Relaxed structures from a DFT study of one Mn atom on free-standing monolayer 1H-WSe2 with two Se vacancies, one in each face and as close as they can be

They can include metastable forms and reference structures, such as a clean host or a free molecule. Learned potentials proposed many of the starting structures, and made any amorphous part.

A slab (MnSe52W27, net moment 1 μB), relaxed in r2SCAN+rVV10:
80
Lattice="14.8463 8.5715 0 -14.8463 8.5715 0 0 0 17" pbc="T T F"
Se -1.607 2.788 6.808
Se -4.939 2.854 6.85
Se -9.898 5.745 6.847
Se -3.275 5.688 6.848
Se 0.023 5.704 6.847
Se 3.327 5.748 6.842
Se 6.608 5.737 6.85
Se 9.885 5.711 6.834
Se -8.207 8.584 6.843
Se -4.92 8.564 6.848
Se -1.631 8.566 6.849
Se 4.954 8.606 6.848
Se 8.247 8.592 6.843
Se 11.535 8.561 6.78
Se -6.577 11.431 6.85
Se -3.286 11.423 6.843
Se -0.001 11.444 6.85
Se 3.285 11.468 6.848
Se 6.599 11.453 6.849
Se -1.668 14.286 6.78
Se 1.608 14.364 6.808
Se 1.692 2.866 6.861
Se 4.994 2.887 6.863
Se -6.585 5.721 6.853
Se -11.52 8.609 6.861
Se 1.659 8.585 6.853
W 0.381 0.223 7.33
W 13.161 9.419 8.432
W -0.112 15.265 8.432
W -6.586 3.815 8.514
W -3.271 3.77 8.506
W 0.004 3.791 8.507
W 6.631 3.832 8.52
W 3.357 3.872 8.53
W -11.564 6.685 8.507
W -8.238 6.688 8.514
W -4.922 6.66 8.514
W -1.628 6.653 8.51
W 1.67 6.67 8.514
W 4.962 6.704 8.517
W 8.254 6.687 8.507
W 11.548 6.671 8.481
W -9.818 9.549 8.53
W -6.563 9.522 8.517
W -3.28 9.522 8.514
W 0.008 9.537 8.514
W 6.603 9.547 8.514
W 9.903 9.521 8.514
W 3.303 9.556 8.514
W -4.931 12.381 8.507
W -1.653 12.393 8.514
W 1.626 12.431 8.506
W 4.944 12.413 8.51
Mn 2.172 1.257 8.618
Se -1.587 2.744 10.143
Se 1.58 14.403 10.143
Se -4.929 2.85 10.174
Se 1.674 2.905 10.22
Se 5 2.89 10.194
Se -9.908 5.742 10.171
Se -6.584 5.72 10.175
Se -3.271 5.679 10.171
Se 0.016 5.697 10.171
Se 6.618 5.744 10.181
Se 9.908 5.724 10.158
Se 3.327 5.759 10.199
Se 11.576 8.524 10.195
Se -11.496 8.574 10.22
Se -8.199 8.578 10.199
Se -4.916 8.563 10.183
Se -1.631 8.564 10.177
Se 1.658 8.587 10.175
Se 4.954 8.61 10.183
Se 8.254 8.586 10.18
Se -6.566 11.436 10.181
Se -3.287 11.432 10.18
Se 0.001 11.454 10.174
Se 3.279 11.476 10.171
Se 6.598 11.454 10.177
Se -1.68 14.34 10.195

A slab (MnSe52W27, net moment 3 μB), relaxed in r2SCAN+rVV10:
80
Lattice="14.8463 8.5715 0 -14.8463 8.5715 0 0 0 17" pbc="T T F"
Se -1.853 14.168 6.688
Se -4.865 2.841 6.846
Se 4.977 2.938 6.837
Se 1.749 3.083 6.769
Se -3.241 5.647 6.84
Se -9.865 5.738 6.77
Se -6.577 5.717 6.844
Se 9.828 5.696 6.828
Se 0.023 5.757 6.844
Se 6.596 5.772 6.832
Se 3.345 5.875 6.805
Se -4.961 8.529 6.834
Se 11.668 8.51 6.832
Se -8.28 8.599 6.839
Se -1.651 8.574 6.833
Se 1.659 8.647 6.838
Se 8.3 8.604 6.835
Se -11.657 8.671 6.841
Se 4.975 8.677 6.832
Se -6.613 11.42 6.834
Se -3.36 11.365 6.824
Se -0.029 11.458 6.834
Se 3.26 11.535 6.844
Se 6.624 11.473 6.843
Se -1.474 2.624 6.906
Se 1.509 14.481 6.889
Mn 2.065 1.621 8.501
W -3.183 3.727 8.5
W -6.546 3.811 8.5
W 0.099 3.839 8.5
W 6.616 3.858 8.5
W 3.383 4.017 8.501
W -4.908 6.629 8.5
W -11.398 6.659 8.501
W -8.264 6.681 8.5
W -1.635 6.675 8.5
W 1.683 6.745 8.5
W 8.235 6.695 8.5
W 4.972 6.779 8.5
W -13.622 8.147 8.501
W 13.401 9.145 8.5
W -6.609 9.51 8.5
W -3.326 9.487 8.5
W 9.983 9.506 8.5
W -9.912 9.591 8.501
W -0.013 9.56 8.5
W 3.309 9.617 8.5
W 6.643 9.573 8.5
W -1.736 12.324 8.5
W -4.976 12.36 8.5
W 1.58 12.463 8.5
W 4.95 12.455 8.5
W -0.482 15.016 8.5
W -3.357 15.177 8.5
Se -1.475 2.624 10.095
Se 1.509 14.481 10.113
Se -4.865 2.841 10.155
Se 4.978 2.938 10.164
Se 1.748 3.084 10.232
Se -3.241 5.648 10.16
Se -9.865 5.738 10.231
Se -6.576 5.717 10.156
Se 9.828 5.696 10.173
Se 0.024 5.757 10.157
Se 6.596 5.772 10.168
Se 3.346 5.876 10.195
Se -4.961 8.529 10.166
Se 11.668 8.509 10.169
Se -8.28 8.599 10.162
Se -1.651 8.574 10.167
Se 1.659 8.647 10.162
Se 8.3 8.604 10.165
Se -11.657 8.671 10.161
Se 4.975 8.677 10.168
Se -6.613 11.42 10.167
Se -3.36 11.365 10.177
Se -0.029 11.458 10.166
Se 3.26 11.534 10.157
Se 6.624 11.473 10.157
Se -1.853 14.169 10.312

A slab (MnSe52W27, net moment 1 μB), relaxed in r2SCAN+rVV10:
80
Lattice="14.8463 8.5715 0 -14.8463 8.5715 0 0 0 17" pbc="T T F"
Se -4.934 2.847 6.696
Se -1.598 2.772 6.693
Se 1.596 2.771 6.693
Se 4.931 2.847 6.697
Se -9.922 5.728 6.701
Se -6.602 5.714 6.698
Se -3.288 5.686 6.698
Se -0.001 5.687 6.701
Se 3.286 5.686 6.698
Se 6.599 5.714 6.698
Se 9.92 5.727 6.701
Se -11.65 8.569 6.694
Se -8.28 8.575 6.699
Se -4.95 8.571 6.701
Se -1.65 8.569 6.698
Se 1.648 8.57 6.698
Se 4.948 8.571 6.701
Se 8.277 8.575 6.698
Se 11.646 8.569 6.693
Se -6.599 11.43 6.699
Se -0.002 11.447 6.696
Se 6.596 11.43 6.698
Se -3.282 11.453 6.698
Se 3.28 11.453 6.698
Se -1.603 14.373 6.693
Se 1.6 14.374 6.693
W -1.481 0.854 8.362
W 1.478 0.854 8.364
W -6.593 3.806 8.36
W -3.276 3.77 8.358
W -0.001 3.765 8.362
W 3.273 3.77 8.359
W 6.591 3.806 8.361
W -11.587 6.689 8.362
W -8.262 6.669 8.361
W -4.942 6.656 8.36
W -1.647 6.654 8.36
W 1.645 6.654 8.361
W 4.94 6.656 8.361
W 8.259 6.67 8.361
W 11.585 6.689 8.362
W -9.945 9.522 8.359
W -6.613 9.522 8.361
W -3.296 9.536 8.361
W -0.001 9.531 8.361
W 3.293 9.536 8.361
W 6.61 9.522 8.36
W 9.943 9.522 8.358
W -4.941 12.39 8.361
W -1.629 12.422 8.359
W 1.627 12.422 8.359
W 4.939 12.39 8.36
W -0.002 15.433 8.363
Se -4.936 2.849 10.021
Se -1.606 2.761 10.026
Se 1.603 2.761 10.027
Se 4.934 2.849 10.022
Se -9.918 5.725 10.022
Se -6.601 5.714 10.022
Se -3.29 5.686 10.022
Se -0.001 5.692 10.022
Se 3.287 5.687 10.022
Se 6.599 5.714 10.023
Se 9.916 5.725 10.022
Se -11.655 8.581 10.026
Se -8.279 8.575 10.022
Se -4.95 8.571 10.019
Se -1.65 8.569 10.023
Se 1.648 8.57 10.023
Se 4.948 8.571 10.019
Se 8.276 8.576 10.022
Se 11.652 8.581 10.026
Se -6.599 11.43 10.023
Se -0.001 11.445 10.021
Se 6.596 11.43 10.022
Se -3.282 11.451 10.022
Se 3.28 11.452 10.022
Se -1.59 14.372 10.027
Se 1.587 14.373 10.026
Mn 14.843 8.571 10.307
